Relaxed structures: Fm-3m Pt(100) on I-4 ZnAl2Te4(100)

18 cells of Pt(100) on 2 of ZnAl2Te4(100), with [010] along [001]; the film is strained by +1.7% and +0.2% in the plane and −1.6% along its normal. The learned potential PET-MAD placed the film on the substrate, for up to three pairs of terminations. DFT then relaxed up to 6 Å on each side of the interface, with the rest of the substrate held and the rest of the film rigid, and the same atoms of each slab alone.

The interface (Al24Pt108Te48Zn12), relaxed in r2SCAN+rVV10:
192
Lattice="0 11.8358 0 -12.012 0 0 0 0 43.2" pbc="T T F"
Te -7.456 7.337 7.057
Te -1.45 7.337 7.057
Te -10.567 10.41 7.14
Te -4.561 10.41 7.14
Al -6.044 8.815 8.562
Al -0.038 8.815 8.562
Zn -8.61 6.426 9.085
Zn -2.604 6.426 9.085
Al -9.418 11.357 9.154
Al -3.412 11.357 9.154
Te -10.584 1.603 10.162
Te -4.578 1.603 10.162
Te -7.423 4.353 10.192
Te -1.417 4.353 10.192
Te -10.53 7.556 10.393
Te -4.524 7.556 10.393
Te -7.498 10.209 10.384
Te -1.492 10.209 10.384
Zn -6.01 0.029 11.802
Zn -0.004 0.029 11.802
Al -8.997 2.972 11.793
Al -2.991 2.972 11.793
Al -12.007 5.905 11.788
Al -6.001 5.905 11.788
Te -7.575 7.488 13.202
Te -1.569 7.488 13.202
Te -10.422 10.266 13.222
Te -4.416 10.266 13.222
Te -7.44 1.57 13.378
Te -1.434 1.57 13.378
Te -10.599 4.348 13.358
Te -4.593 4.348 13.358
Al -9.009 0 14.791
Al -3.003 0 14.791
Zn -9.009 5.918 14.791
Zn -3.003 5.918 14.791
Al -6.006 8.877 14.791
Al 0 8.877 14.791
Te -10.578 1.57 16.205
Te -4.572 1.57 16.205
Te -7.419 4.348 16.225
Te -1.413 4.348 16.225
Te -10.443 7.488 16.381
Te -4.437 7.488 16.381
Te -7.596 10.266 16.361
Te -1.59 10.266 16.361
Zn -6.006 0 17.794
Zn 0 0 17.794
Al -9.009 2.959 17.794
Al -3.003 2.959 17.794
Al -6.006 5.918 17.794
Al 0 5.918 17.794
Te -7.575 7.488 19.208
Te -1.569 7.488 19.208
Te -10.422 10.266 19.228
Te -4.416 10.266 19.228
Te -7.44 1.57 19.384
Te -1.434 1.57 19.384
Te -10.599 4.348 19.364
Te -4.593 4.348 19.364
Al -8.926 0.041 20.849
Al -11.893 8.608 20.758
Al -5.995 8.848 20.801
Al -2.954 11.713 20.773
Zn -9.062 5.998 20.861
Zn -3.159 6.002 20.966
Zn -11.792 11.526 21.335
Te -1.638 9.931 22.211
Te -10.445 1.564 22.31
Te -7.255 10.534 22.271
Te -10.062 7.908 22.369
Te -4.721 7.514 22.601
Te -4.045 1.247 22.709
Te -7.625 4.588 22.657
Te -1.651 4.871 22.73
Al -6.673 6.417 24.554
Te -4.857 3.87 24.745
Te -10.851 6.008 24.809
Zn -4.768 11.56 24.754
Al -8.668 3.836 24.948
Al -2.522 6.038 24.878
Te -8.651 11.717 24.907
Te -0.536 11.654 24.898
Al -2.636 1.89 24.956
Pt -4.731 6.004 26.245
Pt -8.622 5.974 26.314
Pt -0.66 1.992 26.436
Pt -10.691 3.876 26.425
Pt -2.695 3.932 26.393
Pt -6.694 7.947 26.416
Pt -2.715 11.71 26.44
Pt -4.701 1.868 26.473
Pt -8.671 1.958 26.501
Pt -6.744 3.929 26.516
Pt -2.7 7.896 26.453
Pt -4.681 9.748 26.494
Pt -6.623 11.749 26.501
Pt -0.736 5.902 26.562
Pt -10.684 7.926 26.55
Pt -8.674 9.727 26.551
Pt -0.708 9.692 26.563
Pt -10.644 11.791 26.63
Pt -0.718 3.884 28.434
Pt -6.707 5.899 28.433
Pt -4.7 7.785 28.414
Pt -4.673 11.792 28.44
Pt -6.674 1.918 28.506
Pt -2.691 1.925 28.488
Pt -10.709 1.98 28.498
Pt -8.675 3.916 28.46
Pt -4.697 3.925 28.481
Pt -10.668 5.859 28.499
Pt -2.719 5.86 28.455
Pt -8.674 7.829 28.482
Pt -0.712 7.851 28.522
Pt -10.686 9.777 28.533
Pt -6.668 9.798 28.502
Pt -2.717 9.806 28.5
Pt -8.683 11.799 28.533
Pt -0.684 11.793 28.508
Pt -8.694 1.933 30.432
Pt -4.685 1.921 30.421
Pt -0.696 1.931 30.419
Pt -10.703 3.909 30.415
Pt -6.691 3.908 30.416
Pt -2.694 3.906 30.419
Pt -8.684 5.862 30.439
Pt -4.701 5.867 30.423
Pt -0.696 5.854 30.426
Pt -10.698 7.819 30.436
Pt -6.684 7.827 30.414
Pt -2.707 7.823 30.426
Pt -8.685 9.809 30.439
Pt -4.69 9.802 30.409
Pt -0.698 9.818 30.433
Pt -10.699 11.794 30.439
Pt -6.676 11.785 30.437
Pt -2.697 11.787 30.438
Pt -10.698 1.921 32.341
Pt -6.694 1.921 32.341
Pt -2.69 1.921 32.341
Pt -8.696 3.893 32.341
Pt -4.692 3.893 32.341
Pt -0.688 3.893 32.341
Pt -10.698 5.866 32.341
Pt -6.694 5.866 32.341
Pt -2.69 5.866 32.341
Pt -8.696 7.839 32.341
Pt -4.692 7.839 32.341
Pt -0.688 7.839 32.341
Pt -10.698 9.811 32.341
Pt -6.694 9.811 32.341
Pt -2.69 9.811 32.341
Pt -8.696 11.784 32.341
Pt -4.692 11.784 32.341
Pt -0.688 11.784 32.341
Pt -8.695 1.921 34.27
Pt -4.691 1.921 34.27
Pt -0.687 1.921 34.27
Pt -10.697 3.893 34.27
Pt -6.693 3.893 34.27
Pt -2.689 3.893 34.27
Pt -8.695 5.866 34.27
Pt -4.691 5.866 34.27
Pt -0.687 5.866 34.27
Pt -10.697 7.838 34.27
Pt -6.693 7.838 34.27
Pt -2.689 7.838 34.27
Pt -8.695 9.811 34.27
Pt -4.691 9.811 34.27
Pt -0.687 9.811 34.27
Pt -10.697 11.784 34.27
Pt -6.693 11.784 34.27
Pt -2.689 11.784 34.27
Pt -10.698 1.921 36.152
Pt -6.694 1.921 36.152
Pt -2.69 1.921 36.152
Pt -8.696 3.894 36.152
Pt -4.692 3.894 36.152
Pt -0.688 3.894 36.152
Pt -10.698 5.867 36.152
Pt -6.694 5.867 36.152
Pt -2.69 5.867 36.152
Pt -8.696 7.839 36.152
Pt -4.692 7.839 36.152
Pt -0.688 7.839 36.152
Pt -10.698 9.812 36.152
Pt -6.694 9.812 36.152
Pt -2.69 9.812 36.152
Pt -8.696 11.785 36.152
Pt -4.692 11.785 36.152
Pt -0.688 11.785 36.152

The strained slab of Fm-3m Pt(100) alone (Pt108), relaxed in r2SCAN+rVV10:
108
Lattice="0 11.8358 0 -12.012 0 0 0 0 23.04" pbc="T T F"
Pt -8.713 1.929 6.77
Pt -4.709 1.929 6.77
Pt -0.705 1.929 6.77
Pt -10.715 3.902 6.77
Pt -6.71 3.902 6.77
Pt -2.707 3.902 6.77
Pt -8.712 5.874 6.77
Pt -4.709 5.875 6.77
Pt -0.705 5.875 6.77
Pt -10.715 7.847 6.77
Pt -6.711 7.847 6.77
Pt -2.707 7.847 6.77
Pt -8.713 9.82 6.77
Pt -4.709 9.819 6.77
Pt -0.705 9.82 6.77
Pt -10.715 11.793 6.77
Pt -6.711 11.792 6.77
Pt -2.707 11.792 6.77
Pt -10.716 1.929 8.653
Pt -6.711 1.929 8.653
Pt -2.708 1.929 8.653
Pt -8.713 3.902 8.653
Pt -4.709 3.902 8.654
Pt -0.705 3.902 8.653
Pt -10.715 5.874 8.653
Pt -6.711 5.874 8.654
Pt -2.707 5.874 8.653
Pt -8.713 7.847 8.653
Pt -4.709 7.847 8.654
Pt -0.705 7.847 8.653
Pt -10.716 9.82 8.653
Pt -6.712 9.82 8.653
Pt -2.708 9.82 8.653
Pt -8.714 11.792 8.653
Pt -4.71 11.792 8.653
Pt -0.706 11.792 8.653
Pt -8.714 1.929 10.566
Pt -4.71 1.929 10.566
Pt -0.706 1.929 10.566
Pt -10.716 3.901 10.566
Pt -6.712 3.901 10.566
Pt -2.708 3.901 10.566
Pt -8.714 5.874 10.566
Pt -4.71 5.874 10.567
Pt -0.706 5.874 10.566
Pt -10.716 7.847 10.566
Pt -6.712 7.847 10.566
Pt -2.708 7.847 10.566
Pt -8.714 9.819 10.566
Pt -4.71 9.819 10.566
Pt -0.706 9.819 10.566
Pt -10.716 11.792 10.566
Pt -6.712 11.792 10.566
Pt -2.708 11.792 10.566
Pt -10.716 1.929 12.483
Pt -6.713 1.929 12.483
Pt -2.708 1.929 12.483
Pt -8.714 3.901 12.483
Pt -4.71 3.901 12.483
Pt -0.707 3.901 12.483
Pt -10.716 5.874 12.483
Pt -6.713 5.874 12.483
Pt -2.708 5.874 12.483
Pt -8.714 7.847 12.483
Pt -4.71 7.847 12.483
Pt -0.707 7.847 12.483
Pt -10.716 9.819 12.483
Pt -6.713 9.819 12.483
Pt -2.708 9.819 12.483
Pt -8.714 11.792 12.483
Pt -4.71 11.792 12.483
Pt -0.707 11.792 12.483
Pt -8.714 1.929 14.413
Pt -4.71 1.929 14.413
Pt -0.706 1.929 14.413
Pt -10.716 3.901 14.413
Pt -6.712 3.901 14.413
Pt -2.708 3.901 14.413
Pt -8.714 5.874 14.413
Pt -4.71 5.874 14.413
Pt -0.706 5.874 14.413
Pt -10.716 7.846 14.413
Pt -6.712 7.846 14.413
Pt -2.708 7.846 14.413
Pt -8.714 9.819 14.413
Pt -4.71 9.819 14.413
Pt -0.706 9.819 14.413
Pt -10.716 11.792 14.413
Pt -6.712 11.792 14.413
Pt -2.708 11.792 14.413
Pt -10.716 1.93 16.294
Pt -6.712 1.93 16.294
Pt -2.708 1.93 16.294
Pt -8.714 3.902 16.294
Pt -4.71 3.902 16.294
Pt -0.706 3.902 16.294
Pt -10.716 5.875 16.294
Pt -6.712 5.875 16.294
Pt -2.708 5.875 16.294
Pt -8.714 7.848 16.294
Pt -4.71 7.848 16.294
Pt -0.706 7.848 16.294
Pt -10.716 9.82 16.294
Pt -6.712 9.82 16.294
Pt -2.708 9.82 16.294
Pt -8.714 11.793 16.294
Pt -4.71 11.793 16.294
Pt -0.706 11.793 16.294
